Relaxed structures from a DFT study of Ag on W's site in free-standing monolayer 2H-WSe2

They can include metastable forms and reference structures, such as a clean host or a free molecule. Learned potentials proposed many of the starting structures, and made any amorphous part.

A slab (AgSe72W35, charge +1, net moment 2 μB), relaxed in rev-vdW-DF2:
108
Lattice="19.8263 0 0 -9.9132 17.1701 0 0 0 19" pbc="T T F"
Se 3.279 1.899 7.841
Se 6.609 1.911 7.812
Se 9.915 1.91 7.811
Se 13.219 1.907 7.812
Se 16.549 1.895 7.837
Se -0.004 2.139 7.752
Se -1.665 4.848 7.805
Se 4.961 4.769 7.812
Se 8.263 4.767 7.814
Se 11.566 4.766 7.815
Se 14.867 4.764 7.814
Se 1.671 4.854 7.8
Se -3.312 7.649 7.811
Se 6.612 7.626 7.811
Se 9.914 7.622 7.813
Se 13.215 7.623 7.81
Se -0.001 7.666 7.809
Se 3.311 7.652 7.811
Se -4.952 10.482 7.81
Se -1.651 10.5 7.809
Se 1.65 10.501 7.81
Se 4.948 10.483 7.809
Se 8.257 10.476 7.811
Se 11.564 10.477 7.813
Se -6.569 13.313 7.798
Se -3.29 13.345 7.811
Se 3.292 13.347 7.812
Se 6.575 13.312 7.807
Se 9.907 13.337 7.82
Se 0 13.354 7.81
Se -8.142 16.116 7.787
Se 8.178 16.146 7.808
Se -4.904 16.198 7.799
Se -1.641 16.215 7.812
Se 1.642 16.213 7.812
Se 4.912 16.202 7.81
W 6.626 0.002 9.495
W 9.913 0.004 9.496
W 13.195 0.001 9.497
Ag 0.242 0.224 9.498
W 4.955 2.863 9.496
W 8.263 2.859 9.496
W 11.567 2.858 9.497
W 14.873 2.855 9.498
W -1.662 2.964 9.499
W 1.637 2.976 9.497
W 6.609 5.721 9.496
W 9.915 5.718 9.496
W 13.219 5.721 9.497
W 16.506 5.748 9.497
W 0.004 5.772 9.497
W 3.323 5.752 9.496
W -1.657 8.601 9.496
W 1.655 8.602 9.496
W 4.963 8.585 9.496
W 8.26 8.575 9.496
W 11.568 8.573 9.496
W 14.861 8.582 9.496
W -3.302 11.44 9.495
W 3.3 11.443 9.497
W 6.596 11.418 9.497
W 9.909 11.426 9.496
W 13.225 11.425 9.496
W -0.002 11.45 9.496
W 8.216 14.249 9.497
W 11.608 14.216 9.495
W -4.937 14.297 9.495
W -1.645 14.306 9.495
W 1.645 14.305 9.497
W 4.937 14.293 9.497
W -6.547 17.106 9.496
W 6.572 17.111 9.498
Se 3.279 1.898 11.151
Se 6.608 1.911 11.179
Se 9.915 1.909 11.181
Se 13.219 1.907 11.183
Se 16.548 1.894 11.159
Se -0.004 2.144 11.248
Se -1.665 4.85 11.19
Se 4.961 4.769 11.18
Se 8.263 4.766 11.178
Se 11.566 4.766 11.178
Se 14.867 4.765 11.18
Se 1.671 4.854 11.193
Se -3.312 7.649 11.182
Se 6.612 7.625 11.182
Se 9.914 7.622 11.179
Se 13.215 7.624 11.183
Se -0.001 7.667 11.184
Se 3.311 7.652 11.182
Se -4.952 10.483 11.181
Se -1.652 10.5 11.183
Se 1.649 10.501 11.183
Se 4.948 10.483 11.184
Se 8.258 10.476 11.182
Se 11.565 10.477 11.179
Se -6.569 13.314 11.192
Se -3.29 13.345 11.179
Se 3.291 13.347 11.182
Se 6.575 13.312 11.186
Se 9.908 13.337 11.172
Se 0 13.354 11.182
Se -8.143 16.119 11.201
Se 8.181 16.146 11.185
Se -4.903 16.197 11.191
Se -1.642 16.215 11.18
Se 1.641 16.213 11.182
Se 4.912 16.202 11.184

A slab (AgSe72W35, net moment 3 μB), relaxed in rev-vdW-DF2:
108
Lattice="19.8263 0 0 -9.9132 17.1701 0 0 0 19" pbc="T T F"
Se 3.263 1.884 7.85
Se 6.599 1.906 7.819
Se 9.907 1.909 7.818
Se 13.209 1.912 7.818
Se 16.518 1.908 7.835
Se -0.046 2.098 7.786
Se 1.657 4.836 7.808
Se 4.95 4.762 7.819
Se 8.254 4.766 7.821
Se 11.558 4.769 7.819
Se 14.86 4.777 7.818
Se -1.674 4.855 7.794
Se 3.307 7.647 7.816
Se 6.606 7.625 7.817
Se 9.909 7.625 7.819
Se 13.212 7.628 7.816
Se -3.311 7.652 7.814
Se 0 7.662 7.816
Se -4.943 10.477 7.814
Se -1.644 10.498 7.814
Se 1.655 10.501 7.814
Se 4.952 10.488 7.815
Se 8.26 10.484 7.818
Se 11.567 10.48 7.818
Se -6.546 13.293 7.793
Se -3.278 13.339 7.816
Se 6.588 13.33 7.814
Se 0.008 13.353 7.814
Se 3.299 13.352 7.817
Se 9.91 13.351 7.836
Se -8.12 16.078 7.785
Se -4.9 16.187 7.808
Se -1.638 16.212 7.816
Se 1.646 16.215 7.816
Se 4.926 16.211 7.815
Se 8.182 16.17 7.798
W 9.914 0.002 9.501
W 13.197 0.001 9.501
Ag 0.304 0.177 9.497
W 4.943 2.854 9.501
W 8.253 2.856 9.501
W 11.556 2.861 9.501
W 14.857 2.871 9.501
W -1.707 2.992 9.501
W 1.612 2.957 9.5
W 3.311 5.745 9.501
W 6.6 5.719 9.501
W 9.907 5.72 9.501
W 13.21 5.726 9.501
W -3.319 5.757 9.5
W -0.008 5.765 9.5
W -1.656 8.601 9.5
W 1.655 8.601 9.5
W 4.958 8.585 9.5
W 8.256 8.577 9.5
W 11.564 8.577 9.5
W 14.866 8.583 9.5
W -6.588 11.418 9.501
W -3.293 11.436 9.5
W 3.302 11.446 9.5
W 6.599 11.429 9.5
W 9.914 11.43 9.501
W 0.005 11.45 9.5
W -8.175 14.194 9.501
W -4.926 14.281 9.5
W -1.637 14.303 9.5
W 1.65 14.308 9.5
W 4.945 14.302 9.501
W 8.219 14.273 9.502
W -6.548 17.088 9.501
W -3.284 17.166 9.501
W 6.559 17.153 9.502
Se 3.262 1.884 11.152
Se 6.598 1.906 11.182
Se 9.907 1.909 11.184
Se 13.209 1.912 11.184
Se 16.518 1.908 11.168
Se -0.047 2.097 11.215
Se 1.656 4.835 11.193
Se 4.95 4.762 11.183
Se 8.254 4.766 11.181
Se 11.558 4.769 11.182
Se 14.86 4.778 11.183
Se -1.674 4.855 11.208
Se 3.307 7.647 11.184
Se 6.606 7.626 11.184
Se 9.909 7.626 11.182
Se 13.212 7.628 11.184
Se -3.311 7.652 11.187
Se 0 7.663 11.185
Se -4.942 10.477 11.187
Se -1.644 10.498 11.186
Se 1.655 10.501 11.185
Se 4.952 10.488 11.185
Se 8.259 10.483 11.183
Se 11.567 10.48 11.183
Se -6.545 13.293 11.209
Se -3.278 13.339 11.184
Se 6.587 13.329 11.188
Se 0.008 13.353 11.186
Se 3.299 13.352 11.183
Se 9.911 13.35 11.167
Se -8.124 16.081 11.213
Se -4.899 16.187 11.193
Se -1.638 16.211 11.185
Se 1.646 16.215 11.185
Se 4.925 16.21 11.187
Se 8.179 16.168 11.208

A slab (AgSe72W35, charge -1, net moment 4 μB), relaxed in rev-vdW-DF2:
108
Lattice="19.8263 0 0 -9.9132 17.1701 0 0 0 19" pbc="T T F"
Se 3.283 1.901 7.846
Se 6.609 1.908 7.821
Se 9.913 1.91 7.819
Se 13.216 1.908 7.821
Se 16.542 1.902 7.846
Se 0 2.025 7.807
Se -1.661 4.823 7.807
Se 1.661 4.822 7.807
Se 4.955 4.771 7.82
Se 8.26 4.77 7.822
Se 11.566 4.77 7.822
Se 14.871 4.771 7.821
Se -3.306 7.646 7.816
Se 3.306 7.646 7.816
Se 6.609 7.631 7.82
Se 9.913 7.631 7.822
Se 13.217 7.631 7.82
Se 0 7.651 7.818
Se -4.946 10.485 7.817
Se -1.647 10.494 7.815
Se 1.647 10.494 7.816
Se 4.947 10.486 7.817
Se 8.26 10.492 7.821
Se 11.566 10.492 7.821
Se -6.562 13.321 7.804
Se -3.282 13.341 7.818
Se 0 13.349 7.815
Se 3.283 13.342 7.818
Se 6.563 13.321 7.805
Se 9.913 13.369 7.842
Se -8.101 16.147 7.773
Se 8.103 16.149 7.774
Se -4.891 16.19 7.796
Se -1.637 16.212 7.817
Se 1.638 16.212 7.818
Se 4.892 16.19 7.797
W 9.913 0.002 9.501
W 4.958 2.864 9.501
W 8.263 2.86 9.501
W 11.563 2.86 9.501
W 14.867 2.864 9.502
W -1.652 2.951 9.502
W 1.652 2.951 9.502
W 6.607 5.725 9.501
W 9.913 5.723 9.501
W 13.219 5.725 9.501
W -3.31 5.751 9.501
W 0 5.753 9.501
W 3.31 5.752 9.501
W -4.956 8.586 9.501
W -1.653 8.597 9.501
W 1.653 8.597 9.501
W 4.956 8.587 9.501
W 8.259 8.585 9.501
W 11.567 8.585 9.501
W -6.591 11.432 9.501
W -3.294 11.439 9.501
W 0 11.447 9.501
W 3.294 11.439 9.501
W 6.592 11.433 9.501
W 9.913 11.445 9.501
W -8.182 14.253 9.5
W -4.925 14.294 9.501
W -1.639 14.304 9.501
W 1.64 14.303 9.501
W 4.925 14.294 9.502
W 8.183 14.254 9.501
Ag 9.915 16.849 9.498
W -6.495 17.132 9.501
W 6.495 17.133 9.502
W -3.281 17.162 9.501
W 3.281 17.162 9.502
Se 3.284 1.901 11.157
Se 6.609 1.908 11.181
Se 9.913 1.91 11.183
Se 13.216 1.909 11.182
Se 16.542 1.902 11.157
Se 0 2.028 11.199
Se -1.661 4.823 11.196
Se 1.661 4.823 11.195
Se 4.955 4.771 11.182
Se 8.26 4.77 11.18
Se 11.565 4.77 11.18
Se 14.87 4.771 11.182
Se -3.306 7.646 11.186
Se 3.306 7.646 11.186
Se 6.609 7.631 11.182
Se 9.913 7.632 11.18
Se 13.217 7.631 11.182
Se 0 7.651 11.184
Se -4.946 10.485 11.185
Se -1.647 10.494 11.186
Se 1.647 10.494 11.186
Se 4.947 10.486 11.185
Se 8.26 10.492 11.181
Se 11.566 10.492 11.181
Se -6.563 13.321 11.197
Se -3.282 13.341 11.184
Se 0 13.349 11.187
Se 3.282 13.342 11.185
Se 6.563 13.322 11.198
Se 9.913 13.37 11.16
Se -8.102 16.148 11.227
Se 8.104 16.15 11.227
Se -4.892 16.19 11.206
Se -1.638 16.212 11.185
Se 1.637 16.212 11.185
Se 4.892 16.19 11.206

A slab (AgSe72W35, charge -2, net moment 3 μB), relaxed in rev-vdW-DF2:
108
Lattice="19.8263 0 0 -9.9132 17.1701 0 0 0 19" pbc="T T F"
Se -7.991 16.099 7.699
Se 8.027 16.129 7.728
Se -6.524 13.297 7.818
Se 6.534 13.309 7.821
Se 9.913 13.377 7.841
Se -4.868 16.189 7.83
Se 4.888 16.203 7.84
Se 3.268 1.913 7.912
Se 6.605 1.912 7.88
Se 9.91 1.911 7.881
Se 13.213 1.915 7.884
Se 16.53 1.927 7.909
Se -1.654 4.793 7.896
Se 1.647 4.801 7.888
Se 4.948 4.77 7.884
Se 8.256 4.77 7.882
Se 11.565 4.771 7.882
Se 14.87 4.775 7.889
Se -3.298 7.634 7.88
Se -0.001 7.635 7.89
Se 3.297 7.637 7.879
Se 6.602 7.629 7.874
Se 9.911 7.631 7.871
Se 13.221 7.629 7.876
Se -4.931 10.473 7.864
Se -1.639 10.484 7.874
Se 1.644 10.486 7.874
Se 4.936 10.48 7.865
Se 8.252 10.492 7.853
Se 11.573 10.49 7.852
Se -3.263 13.334 7.863
Se 0.004 13.346 7.871
Se 3.273 13.342 7.867
Se -1.631 16.212 7.874
Se 1.638 16.214 7.875
Se -0.01 1.929 7.965
Ag 9.944 16.728 9.381
W 8.256 8.592 9.545
W 11.566 8.593 9.545
W -6.582 11.43 9.535
W 6.586 11.438 9.536
W 9.914 11.457 9.514
W -8.15 14.259 9.476
W -4.912 14.288 9.532
W 4.924 14.296 9.537
W 8.159 14.273 9.479
W -6.47 17.13 9.527
W 6.474 17.168 9.546
W 9.915 0 9.561
W -1.679 2.927 9.605
W 1.638 2.941 9.6
W 4.955 2.863 9.564
W 8.259 2.861 9.561
W 11.557 2.863 9.563
W 14.859 2.87 9.572
W 0.001 5.746 9.584
W 3.303 5.748 9.568
W 6.604 5.728 9.559
W 9.91 5.728 9.557
W 13.214 5.73 9.562
W -3.307 5.751 9.573
W -4.951 8.585 9.557
W -1.652 8.593 9.566
W 1.651 8.595 9.565
W 4.952 8.587 9.556
W -3.288 11.435 9.552
W 0.003 11.445 9.559
W 3.292 11.439 9.553
W -1.634 14.301 9.556
W 1.639 14.304 9.557
W -3.275 17.158 9.556
W 3.278 17.16 9.56
Se 9.916 13.41 11.134
Se 3.29 1.879 11.216
Se 6.608 1.905 11.24
Se 9.908 1.91 11.243
Se 13.205 1.907 11.244
Se 16.508 1.9 11.243
Se 4.955 4.771 11.244
Se 8.258 4.773 11.237
Se 11.56 4.775 11.239
Se 14.862 4.78 11.249
Se 3.307 7.648 11.247
Se 6.611 7.64 11.233
Se 9.911 7.645 11.226
Se 13.211 7.643 11.234
Se -4.949 10.49 11.232
Se -1.647 10.496 11.245
Se 1.651 10.497 11.245
Se 4.953 10.494 11.232
Se 8.269 10.514 11.21
Se 11.558 10.513 11.21
Se -6.572 13.332 11.215
Se -3.284 13.34 11.231
Se 0.003 13.348 11.244
Se 3.291 13.345 11.232
Se 6.583 13.343 11.219
Se -8.126 16.17 11.19
Se -4.891 16.18 11.247
Se -1.637 16.208 11.242
Se 1.639 16.21 11.244
Se 8.15 16.202 11.178
Se -0.005 2.023 11.301
Se -1.667 4.818 11.277
Se 1.663 4.822 11.279
Se -3.308 7.648 11.251
Se 0 7.652 11.254
Se 4.897 16.188 11.252
